Relaxed structures from a DFT study of these cases:
- an O vacancy near the interface of amorphous HfO2 on amorphous InGaZn4O7
- an O vacancy with added H and F near the interface of amorphous HfO2 on amorphous InGaZn4O7

They can include metastable forms and reference structures, such as a clean host or a free molecule. Learned potentials proposed many of the starting structures, and made any amorphous part.

A periodic cell (FGa11HHf40In11O156Zn44), relaxed in r2SCAN:
264
Lattice="11 0 0 0 11 0 0 0 26.5684" pbc="T T T"
O 4.397 8.626 0.11
O 10.951 7.118 0.547
O 2.963 6.464 0.644
In 1.481 2.524 0.843
O 6.766 8.961 0.917
O 9.707 9.491 0.868
Zn 0.126 10.796 1.034
Zn 7.335 7.104 1.113
O 6.171 5.538 1.31
O 1.889 9.982 1.27
Zn 2.873 8.363 1.444
Zn 5.917 1.799 1.454
O 1.296 4.48 1.458
O 5.2 10.98 1.514
In 7.979 10.494 1.606
O 10.863 1.567 1.99
Zn 4.418 5.986 1.963
Zn 3.335 0.046 2.072
Zn 10.147 7.902 2.173
O 7.803 1.433 2.299
O 2.634 1.829 2.447
Zn 5.53 9.121 2.521
O 8.916 4.11 2.65
O 5.44 3.206 2.665
Zn 6.949 4.367 2.668
Ga 9.306 2.344 2.75
O 8.406 7.234 2.776
O 4.229 7.77 2.846
Zn 1.448 5.141 3.218
O 3.438 5.373 3.579
O 0.09 6.465 3.623
O 7.033 9.939 3.591
Zn 0.984 1.789 3.691
In 3.71 3.18 3.736
O 10.275 9.132 3.869
O 3.973 10.509 3.929
In 9.048 5.684 4.113
Zn 5.742 0.205 4.381
O 1.689 3.484 4.408
O 9.97 1.814 4.472
O 2.177 8.288 4.493
Zn 8.198 8.667 4.472
O 7.1 4.85 4.609
Ga 3.606 6.983 4.587
Ga 0.396 7.904 4.739
Zn 10.144 10.885 4.691
O 1.273 0.243 5.049
O 4.964 1.994 5.052
Ga 2.727 9.963 5.099
Zn 6.309 3.315 5.325
O 8.283 7.151 5.659
O 5.053 7.321 5.664
O 10.057 4.905 5.849
Zn 1.053 4.638 5.902
Zn 9.599 3.003 6.034
O 8.895 10.252 6.05
Zn 6.533 6.101 6.087
O 2.409 6.017 6.238
O 5.961 10.793 6.389
O 0.108 7.859 6.548
Ga 1.188 1.289 6.602
O 7.81 2.27 6.608
Zn 5.338 8.915 6.704
Zn 4.697 1.31 6.83
O 3.243 9.4 6.817
Ga 7.692 0.357 6.874
O 0.467 2.931 6.904
O 5.388 4.406 6.884
In 9.475 6.517 7.313
Zn 10.216 9.474 7.342
O 2.855 1.064 7.383
Zn 3.725 5.19 7.464
Zn 1.962 7.551 7.538
O 0.082 0.227 7.653
O 7.662 5.456 7.942
In 6.862 3.467 8.162
O 6.326 8.226 8.286
Ga 2.61 10.346 8.375
O 5.24 2.011 8.641
O 7.665 0.132 8.705
Zn 0.609 3.831 8.684
O 10.702 5.533 8.74
O 9.422 8.327 8.745
O 3.465 6.777 8.826
O 1.428 8.984 8.844
O 2.583 4.053 8.888
Zn 3.18 2.232 9.163
Ga 0.16 0.855 9.39
Zn 4.619 8.246 9.353
Zn 5.777 0.306 9.465
O 4.166 10.15 9.488
In 6.637 6.237 9.587
O 1.966 0.653 9.756
O 10.667 2.54 9.798
In 7.687 9.176 9.752
O 7.434 3.036 10.276
In 10.901 8.892 10.335
Zn 8.286 1.254 10.392
O 5.232 4.84 10.415
O 10.013 10.868 10.398
In 3.152 5.442 10.455
Ga 10.228 5.845 10.463
Zn 5.505 2.912 10.689
O 6.026 7.868 10.782
O 8.372 6.064 10.87
O 3.9 1.93 11.105
O 0.47 7.042 11.142
O 6.868 10.957 11.112
In 3.232 10.851 11.368
O 8.887 8.8 11.501
Zn 8.313 4.204 11.624
Zn 10.765 2.572 11.745
O 10.324 4.478 11.731
O 1.485 9.756 11.928
O 2.138 4.575 12.148
O 3.615 6.786 12.136
H 5.224 4.615 12.206
Zn 2.017 7.923 12.207
Zn 9.212 10.583 12.246
O 9.037 1.615 12.387
Zn 2.696 2.718 12.375
Ga 5.145 7.778 12.432
O 4.479 9.493 12.407
Zn 8.264 7.288 12.538
Zn 6.112 10.686 12.857
O 1.033 1.771 12.969
O 5.041 4.305 13.124
Zn 0.408 5.486 13.069
O 6.499 7.051 13.466
O 4.519 0.719 13.606
O 8.131 4.216 13.586
Zn 3.315 5.268 13.608
Zn 0.939 10.835 13.667
O 1.353 7.121 13.839
O 9.569 6.679 13.892
O 10.116 10.004 13.873
Ga 8.572 2.481 13.976
F 6.729 1.986 14.142
Zn 6.419 5.068 14.236
Zn 10.719 8.178 14.337
O 7.059 9.723 14.278
O 3.011 2.971 14.365
Zn 3.964 10.045 14.371
O 10.862 4.223 14.644
O 4.428 8.175 14.813
Hf 4.806 2.252 14.926
O 2.116 9.702 14.864
Hf 1.121 2.671 14.998
O 9.448 1.611 15.297
Hf 9.29 5.322 15.404
Hf 8.686 10.402 15.374
O 2.996 5.726 15.46
Hf 2.505 7.699 15.516
Hf 6.447 7.927 15.527
O 1.02 0.846 15.585
O 7.323 6.019 15.697
O 5.221 4.026 15.93
O 8.415 8.454 16.102
O 0.585 8.014 16.202
O 8.205 3.807 16.259
O 7.488 0.602 16.494
O 4.687 1.116 16.46
O 10.202 10.083 16.628
O 1.857 3.332 16.775
Hf 1.282 10.314 16.898
O 5.386 6.679 17.045
O 5.816 9.242 16.976
Hf 3.372 4.7 17.184
O 9.818 6.108 17.166
O 2.853 8.853 17.246
Hf 8.72 2.114 17.334
Hf 6.635 4.816 17.434
Hf 10.014 8.134 17.478
Hf 5.884 0.185 17.757
O 1.938 0.731 18.096
O 10.269 3.582 18.105
Hf 4.482 8.047 18.2
O 10.202 1.095 18.321
O 2.956 6.307 18.295
O 7.284 3.032 18.42
Hf 0.932 2.354 18.524
O 4.903 4.29 18.474
O 0.256 9.459 18.685
O 7.706 5.939 18.8
O 8.672 8.774 18.911
O 7.607 0.494 18.959
O 4.796 9.954 19.034
O 2.357 3.87 19.174
Hf 9.595 5.175 19.232
O 5.164 1.558 19.312
O 0.302 6.905 19.362
Hf 9.407 10.666 19.614
O 5.618 7.474 19.837
Hf 4.211 3.272 20.113
Hf 1.846 5.722 20.115
Hf 7.66 7.716 20.296
Hf 7.245 2.083 20.416
Hf 1.08 8.813 20.39
O 0.702 2.034 20.521
O 8.693 3.723 20.458
Hf 4.39 0.024 20.63
O 2.761 7.606 20.643
O 2.426 10.35 20.598
O 0.002 4.704 20.728
O 9.042 1.198 20.878
O 9.02 6.472 20.96
O 5.905 3.515 21.128
O 10.918 10.397 21.086
O 3.368 1.724 21.229
O 3.561 5.012 21.21
O 8.389 9.57 21.296
O 6.228 0.537 21.445
Hf 10.11 2.799 21.57
Hf 4.701 7.428 21.692
Hf 1.616 0.748 21.894
O 4.733 9.49 21.94
O 10.986 8.035 22.069
O 6.734 8.02 22.152
O 1.409 5.963 22.327
Hf 10.213 5.95 22.521
O 5.75 5.934 22.642
O 7.783 2.55 22.673
Hf 6.649 10.057 22.732
O 1.701 3.231 22.927
Hf 9.927 9.905 22.88
O 10.855 1.185 22.956
Hf 6.537 4.119 23.017
Hf 2.921 4.662 23.148
O 1.649 9.759 23.058
O 10.297 3.989 23.207
O 3.585 7.335 23.382
O 8.273 5.512 23.455
Hf 1.561 7.74 23.474
O 4.617 3.513 23.648
O 8.317 10.918 23.579
O 2.385 1.002 23.831
O 8.86 8.285 23.776
Hf 7.119 7.11 24.109
O 5.739 0.623 24.239
Hf 0.537 2.475 24.513
O 10.958 6.745 24.468
O 6.101 8.92 24.506
Hf 7.75 1.527 24.67
O 2.451 5.691 24.84
O 10.787 9.706 24.774
Hf 4.078 1.903 24.874
Zn 9.143 4.164 24.919
O 7.194 3.6 24.998
O 9.545 2.122 25.103
Hf 1.868 10.434 25.086
O 5.612 6.121 25.246
O 2.133 8.397 25.309
Hf 3.916 7.156 25.478
O 2.406 2.952 25.577
O 10.985 4.129 25.733
Hf 9.854 8.121 25.659
O 3.695 0.059 25.796
O 8.191 7.022 25.913
O 0.811 0.918 26.045
Hf 5.582 10.194 26.074
O 7.315 0.381 26.314
Zn 5.912 4.409 26.276
O 5.116 2.618 26.409
Hf 1.101 5.656 26.405

A periodic cell (FGa11HHf40In11O156Zn44, charge +2), relaxed in r2SCAN:
264
Lattice="11 0 0 0 11 0 0 0 26.5684" pbc="T T T"
O 4.378 8.607 0.132
O 10.917 7.135 0.579
O 2.927 6.481 0.66
In 1.534 2.517 0.829
O 6.755 8.974 0.929
O 9.703 9.519 0.886
Zn 7.322 7.117 1.135
Zn 0.161 10.796 1.05
O 6.162 5.555 1.325
Zn 5.896 1.798 1.45
O 1.319 4.466 1.473
Zn 2.846 8.37 1.464
O 1.843 9.962 1.526
O 5.176 10.979 1.548
In 7.972 10.518 1.603
O 10.883 1.588 1.996
Zn 4.408 6.009 1.967
Zn 3.327 0.043 2.158
Zn 10.147 7.95 2.202
O 7.802 1.448 2.314
O 2.65 1.853 2.461
Zn 5.534 9.134 2.539
O 5.42 3.24 2.613
O 8.917 4.126 2.647
Ga 9.316 2.361 2.747
Zn 6.945 4.365 2.682
O 8.411 7.252 2.796
O 4.232 7.79 2.869
Zn 1.463 5.148 3.232
O 3.444 5.402 3.605
O 7.05 9.948 3.597
Zn 0.991 1.815 3.693
In 3.739 3.206 3.741
O 0.108 6.479 3.652
O 10.255 9.148 3.921
O 3.999 10.548 4.007
In 9.058 5.692 4.111
Zn 5.789 0.235 4.374
O 1.721 3.491 4.441
O 9.956 1.854 4.492
Zn 8.202 8.665 4.467
O 7.119 4.847 4.618
Ga 3.617 7.027 4.587
O 2.184 8.32 4.552
Zn 10.128 10.921 4.705
Ga 0.403 7.924 4.764
O 5.024 2.034 5.031
O 1.266 0.271 5.066
Ga 2.728 9.999 5.141
Zn 6.373 3.329 5.435
O 8.281 7.169 5.682
O 5.05 7.342 5.697
Zn 1.043 4.646 5.914
O 10.053 4.924 5.857
Zn 9.551 3.034 6.079
Zn 6.539 6.113 6.062
O 8.898 10.357 6.105
O 2.369 6.053 6.254
O 6 10.821 6.388
Ga 1.172 1.314 6.617
O 0.095 7.896 6.573
O 7.763 2.374 6.733
Zn 5.377 8.957 6.689
Zn 4.659 1.278 6.756
Ga 7.689 0.459 6.929
O 0.44 2.947 6.919
O 5.374 4.472 6.86
O 3.279 9.444 6.855
In 9.491 6.52 7.316
O 2.84 1.091 7.385
Zn 3.723 5.257 7.415
Zn 10.193 9.512 7.356
Zn 1.973 7.61 7.541
O 0.115 0.236 7.693
O 7.678 5.438 7.955
O 6.374 8.3 8.292
In 6.605 3.581 8.377
Ga 2.64 10.407 8.408
O 5.209 1.987 8.509
Zn 0.629 3.833 8.699
O 10.738 5.551 8.731
O 7.694 0.217 8.753
O 2.603 4.076 8.84
O 3.501 6.847 8.802
O 9.426 8.349 8.77
O 1.467 9.033 8.858
Zn 3.301 2.294 9.19
Zn 4.645 8.316 9.347
Ga 0.202 0.88 9.417
Zn 5.762 0.459 9.525
In 6.763 6.385 9.538
O 4.193 10.21 9.53
O 2.012 0.723 9.803
O 10.65 2.553 9.803
In 7.728 9.285 9.769
O 5.351 4.835 10.007
In 10.957 8.916 10.341
O 7.362 3.047 10.398
In 3.27 5.44 10.365
O 10.072 10.868 10.415
Zn 8.275 1.303 10.458
Ga 10.318 5.872 10.466
O 6.079 7.919 10.764
O 8.451 6.077 10.856
O 4.021 1.998 11.083
O 0.528 7.085 11.134
O 6.855 10.968 11.095
Zn 5.548 3.302 11.31
In 3.259 10.906 11.419
O 8.9 8.861 11.521
Zn 8.43 4.203 11.582
O 10.429 4.491 11.71
Zn 10.786 2.564 11.755
O 1.558 9.73 11.937
O 2.259 4.517 12.008
O 3.729 6.716 12.072
Zn 2.678 2.645 12.337
Zn 2.1 7.889 12.259
Zn 9.354 10.609 12.282
O 9.075 1.586 12.406
Ga 5.206 7.767 12.404
O 4.465 9.434 12.419
Zn 8.388 7.299 12.512
Zn 5.99 10.761 12.745
O 1.038 1.692 12.933
O 5.175 3.943 13.146
Zn 0.541 5.413 13.087
Zn 3.498 5.132 13.442
O 6.593 7.107 13.425
O 4.369 0.674 13.507
O 8.199 4.142 13.515
Zn 1.028 10.726 13.705
O 1.447 7.013 13.836
Zn 6.482 5.075 13.946
O 9.611 6.64 13.87
O 10.174 9.905 13.901
Ga 8.597 2.423 14.036
F 6.775 1.815 14.081
O 2.942 2.9 14.342
O 6.94 9.944 14.343
Zn 10.848 8.064 14.377
Zn 3.911 9.957 14.394
O 10.869 4.164 14.586
Hf 4.808 2.322 14.762
O 4.497 8.108 14.877
O 2.1 9.51 14.88
Hf 1.057 2.559 14.992
H 6.53 10.548 14.99
O 3.107 5.563 15.243
O 9.625 1.592 15.3
Hf 9.276 5.248 15.324
Hf 8.932 10.313 15.495
O 1.13 0.714 15.559
O 7.271 5.867 15.551
Hf 6.498 7.819 15.559
Hf 2.585 7.512 15.652
O 5.112 3.917 16.031
O 8.466 8.399 16.001
O 8.185 3.677 16.144
O 4.854 1.031 16.247
O 0.635 7.784 16.229
O 7.613 0.523 16.469
O 10.343 9.938 16.745
O 1.763 3.29 16.757
Hf 3.333 4.644 17.034
O 5.919 9.27 16.954
Hf 1.417 10.288 16.98
O 9.678 6 17.119
O 5.644 6.735 17.082
O 3 9.027 17.195
Hf 8.727 2.103 17.352
Hf 6.601 4.798 17.376
O 3.042 6.55 17.598
Hf 10.19 7.933 17.596
Hf 5.906 0.219 17.71
O 1.967 0.777 18.147
O 10.192 3.529 18.141
Hf 4.575 8.118 18.108
O 10.223 1.026 18.314
O 7.269 3.059 18.387
Hf 0.891 2.37 18.546
O 4.824 4.452 18.469
O 0.497 9.251 18.734
O 7.653 5.92 18.813
O 7.604 0.543 18.926
O 8.754 8.733 18.905
O 4.819 10.021 19.006
O 2.255 4.023 19.15
Hf 9.496 5.14 19.236
O 0.142 6.627 19.185
O 5.164 1.628 19.267
Hf 9.355 10.66 19.629
O 5.554 7.507 19.826
Hf 4.179 3.378 20.079
Hf 1.614 5.634 20.318
Hf 7.621 7.716 20.265
Hf 7.188 2.108 20.39
O 0.59 2.112 20.539
O 8.604 3.706 20.491
Hf 1.176 8.935 20.547
Hf 4.385 0.11 20.591
O 2.661 7.493 20.611
O 2.433 10.457 20.657
O 8.966 1.19 20.89
O 10.845 4.709 20.868
O 8.926 6.467 20.991
O 3.316 1.825 21.127
O 5.858 3.542 21.129
O 10.857 10.437 21.079
O 3.427 4.935 21.297
O 8.319 9.575 21.272
O 6.184 0.585 21.456
Hf 9.973 2.797 21.655
Hf 4.655 7.433 21.69
Hf 1.581 0.901 21.892
O 4.706 9.507 21.875
O 10.963 7.957 22.047
O 6.688 8.013 22.15
O 1.329 5.872 22.425
O 5.686 5.935 22.641
Hf 10.065 5.975 22.605
O 7.769 2.568 22.7
Hf 6.598 10.051 22.701
O 1.586 3.096 22.899
Hf 9.902 9.886 22.883
O 10.813 1.156 23.021
Hf 6.474 4.122 23.03
O 1.529 9.683 22.982
Hf 2.816 4.53 23.228
O 10.209 3.984 23.308
O 3.537 7.388 23.383
O 8.183 5.499 23.489
Hf 1.502 7.674 23.516
O 8.277 10.887 23.585
O 2.528 0.895 23.725
O 4.565 3.483 23.654
O 8.864 8.22 23.744
Hf 7.056 7.125 24.114
O 5.699 0.627 24.254
O 10.907 6.731 24.534
O 6.067 8.939 24.502
Hf 0.402 2.498 24.574
Hf 7.7 1.504 24.674
O 10.744 9.705 24.777
Hf 4.072 1.854 24.881
O 2.393 5.712 24.851
O 7.128 3.58 25.022
Zn 9.05 4.162 25.014
Hf 1.836 10.436 24.974
O 9.473 2.099 25.198
O 5.565 6.115 25.249
O 2.104 8.435 25.314
O 2.337 2.966 25.475
Hf 3.876 7.161 25.48
Hf 9.815 8.131 25.687
O 3.63 0.036 25.836
O 10.906 4.139 25.808
O 8.143 7.049 25.917
O 0.83 0.905 26.027
Hf 5.536 10.182 26.104
O 7.252 0.395 26.334
Zn 5.861 4.406 26.309
O 5.036 2.623 26.435
Hf 1.056 5.664 26.445

A periodic cell (FGa11HHf40In11O156Zn44, charge +2), relaxed in r2SCAN:
264
Lattice="11 0 0 0 11 0 0 0 26.5684" pbc="T T T"
O 4.383 8.604 0.131
O 10.919 7.132 0.57
O 2.933 6.479 0.653
In 1.531 2.508 0.842
O 6.756 8.975 0.929
O 9.707 9.516 0.874
Zn 0.171 10.789 1.047
Zn 7.321 7.114 1.125
O 6.161 5.552 1.32
Zn 5.89 1.791 1.453
O 1.321 4.465 1.477
Zn 2.85 8.368 1.459
O 1.844 9.955 1.548
O 5.165 10.974 1.549
In 7.976 10.517 1.596
O 10.883 1.58 2.001
Zn 4.407 6.006 1.968
Zn 3.324 0.036 2.186
Zn 10.152 7.945 2.196
O 7.802 1.444 2.309
O 2.645 1.846 2.478
Zn 5.533 9.136 2.537
O 5.414 3.233 2.618
O 8.914 4.122 2.642
Ga 9.315 2.356 2.747
Zn 6.94 4.358 2.681
O 8.412 7.245 2.787
O 4.231 7.79 2.868
Zn 1.461 5.147 3.236
O 3.442 5.401 3.605
O 0.107 6.485 3.649
O 7.048 9.948 3.6
Zn 0.986 1.808 3.711
In 3.736 3.202 3.753
O 10.242 9.151 3.925
O 3.996 10.547 4.035
In 9.06 5.683 4.106
Zn 5.79 0.23 4.395
O 1.716 3.492 4.445
Zn 8.196 8.646 4.443
O 9.949 1.854 4.495
O 7.12 4.838 4.617
Ga 3.612 7.029 4.584
O 2.181 8.325 4.56
Zn 10.111 10.92 4.72
Ga 0.398 7.931 4.766
O 1.255 0.268 5.094
O 5.02 2.032 5.051
Ga 2.721 9.999 5.169
Zn 6.373 3.324 5.445
O 8.281 7.164 5.673
O 5.048 7.338 5.692
Zn 1.041 4.638 5.921
O 10.052 4.92 5.854
Zn 9.547 3.03 6.089
Zn 6.539 6.108 6.057
O 8.906 10.377 6.145
O 2.363 6.05 6.252
O 6.002 10.822 6.407
O 0.095 7.905 6.577
Ga 1.166 1.306 6.65
Zn 5.378 8.957 6.676
Zn 4.658 1.276 6.782
O 7.761 2.369 6.756
O 0.431 2.943 6.932
O 5.38 4.468 6.867
O 3.266 9.432 6.882
Ga 7.684 0.457 6.973
In 9.494 6.524 7.307
O 2.839 1.08 7.406
Zn 3.722 5.251 7.398
Zn 10.201 9.518 7.379
Zn 1.967 7.61 7.549
O 0.128 0.232 7.747
O 7.693 5.42 7.943
O 6.381 8.287 8.267
In 6.609 3.568 8.386
Ga 2.631 10.4 8.446
O 5.204 1.98 8.543
Zn 0.629 3.842 8.712
O 10.748 5.568 8.727
O 7.673 0.218 8.804
O 2.608 4.063 8.83
O 3.502 6.835 8.787
O 9.421 8.354 8.781
O 1.461 9.018 8.893
Zn 3.288 2.28 9.215
Zn 4.645 8.308 9.302
Ga 0.22 0.888 9.47
In 6.77 6.382 9.508
O 4.205 10.194 9.547
Zn 5.76 0.465 9.587
O 2.034 0.711 9.839
O 10.693 2.568 9.841
In 7.714 9.287 9.779
O 5.364 4.831 10.007
In 3.278 5.419 10.344
O 7.364 3.042 10.414
In 10.934 8.932 10.365
Ga 10.297 5.896 10.453
O 10.08 10.903 10.485
Zn 8.225 1.285 10.576
O 6.089 7.926 10.727
O 8.438 6.101 10.847
O 4.003 2.007 11.124
O 0.511 7.094 11.16
O 6.809 10.96 11.183
Zn 5.548 3.288 11.31
O 8.905 8.875 11.51
In 3.356 10.906 11.459
Zn 8.423 4.225 11.579
O 10.426 4.515 11.697
Zn 10.711 2.567 11.794
O 2.257 4.509 11.997
O 3.714 6.703 12.034
O 1.61 9.764 11.951
Zn 2.135 7.922 12.237
Ga 5.206 7.734 12.336
Zn 9.299 10.615 12.335
Zn 2.636 2.634 12.372
O 9.043 1.604 12.524
Zn 8.328 7.348 12.514
O 4.481 9.391 12.473
O 0.977 1.718 13.006
Zn 0.605 5.486 12.981
Zn 6.117 10.628 12.957
O 5.145 3.922 13.137
Zn 3.5 5.13 13.427
O 6.519 7.003 13.383
O 8.224 4.2 13.492
O 4.398 0.62 13.556
Zn 1.04 10.719 13.666
O 1.464 7.062 13.816
Zn 6.47 5.034 13.937
O 9.549 6.768 13.895
O 10.2 9.953 13.925
F 6.788 1.849 14.093
Ga 8.6 2.505 14.191
O 7.157 9.609 14.243
O 2.908 2.864 14.372
Zn 10.886 8.11 14.377
Zn 3.892 9.905 14.415
O 10.945 4.38 14.553
Hf 4.8 2.333 14.73
O 2.041 9.508 14.941
Hf 0.899 2.693 14.972
O 4.446 8.089 14.963
O 3.06 5.537 15.22
O 9.956 1.785 15.309
Hf 9.257 5.328 15.276
Hf 8.775 10.163 15.427
O 7.25 5.859 15.539
Hf 6.496 7.85 15.466
O 1.48 0.793 15.624
Hf 2.545 7.477 15.673
H 2.431 0.962 15.768
O 8.261 3.584 15.976
O 5.124 3.948 16.007
O 8.45 8.309 16.147
O 7.702 0.61 16.341
O 4.757 1.118 16.29
O 0.597 7.68 16.255
O 10.346 9.891 16.639
O 1.705 3.305 16.747
O 5.919 9.33 16.872
Hf 3.327 4.622 17.004
O 9.6 5.948 17.138
O 5.692 6.784 17.091
Hf 1.349 10.214 17.082
Hf 8.798 2.113 17.348
O 2.923 8.995 17.28
Hf 6.583 4.865 17.372
Hf 5.945 0.255 17.608
O 3.072 6.523 17.569
Hf 10.109 7.915 17.567
Hf 4.611 8.162 18.063
O 1.974 0.75 18.165
O 10.204 3.51 18.186
O 10.287 0.984 18.276
O 7.354 3.152 18.338
O 4.835 4.474 18.447
Hf 0.914 2.367 18.554
O 7.659 0.611 18.821
O 0.392 9.265 18.77
O 7.627 5.965 18.861
O 8.716 8.759 18.908
O 4.873 10.077 18.935
O 2.272 4.02 19.131
O 5.214 1.673 19.236
Hf 9.47 5.139 19.25
O 0.125 6.604 19.169
Hf 9.375 10.656 19.614
O 5.529 7.553 19.805
Hf 4.195 3.398 20.061
Hf 7.193 2.131 20.345
Hf 1.601 5.637 20.296
Hf 7.61 7.717 20.259
Hf 4.404 0.128 20.535
O 0.598 2.122 20.543
O 8.584 3.73 20.522
O 2.638 7.497 20.609
Hf 1.177 8.947 20.566
O 2.444 10.464 20.624
O 8.967 1.208 20.843
O 10.841 4.703 20.868
O 8.94 6.489 20.994
O 3.328 1.833 21.087
O 5.869 3.552 21.117
O 10.865 10.462 21.085
O 3.435 4.956 21.272
O 8.329 9.595 21.273
O 6.202 0.593 21.407
Hf 9.969 2.798 21.657
Hf 4.648 7.447 21.673
O 4.704 9.531 21.837
Hf 1.597 0.906 21.878
O 10.962 7.978 22.05
O 6.678 8.036 22.138
O 1.326 5.883 22.41
O 5.696 5.944 22.612
Hf 10.07 5.974 22.6
O 7.775 2.564 22.702
Hf 6.584 10.077 22.689
O 1.616 3.118 22.906
Hf 9.884 9.892 22.869
O 10.825 1.171 23.01
Hf 6.49 4.129 23.018
O 1.577 9.681 22.952
Hf 2.838 4.561 23.205
O 10.217 3.984 23.308
O 3.538 7.377 23.369
O 8.186 5.504 23.48
Hf 1.502 7.68 23.511
O 4.576 3.497 23.649
O 8.272 10.893 23.583
O 2.526 0.914 23.717
O 8.858 8.226 23.738
Hf 7.055 7.135 24.097
O 5.702 0.633 24.229
O 10.907 6.73 24.526
O 6.054 8.943 24.491
Hf 0.42 2.5 24.57
Hf 7.703 1.512 24.674
O 10.764 9.688 24.746
O 2.395 5.712 24.845
Hf 4.076 1.867 24.874
O 7.141 3.589 25.017
Zn 9.062 4.159 25.011
Hf 1.846 10.44 24.953
O 9.484 2.094 25.188
O 5.568 6.115 25.231
O 2.118 8.441 25.304
O 2.345 2.954 25.5
Hf 3.88 7.161 25.473
Hf 9.817 8.13 25.677
O 3.637 0.035 25.817
O 10.914 4.135 25.807
O 8.141 7.056 25.907
O 0.834 0.892 26.021
Hf 5.534 10.181 26.098
O 7.247 0.393 26.328
Zn 5.87 4.41 26.299
O 5.057 2.618 26.424
Hf 1.063 5.658 26.444
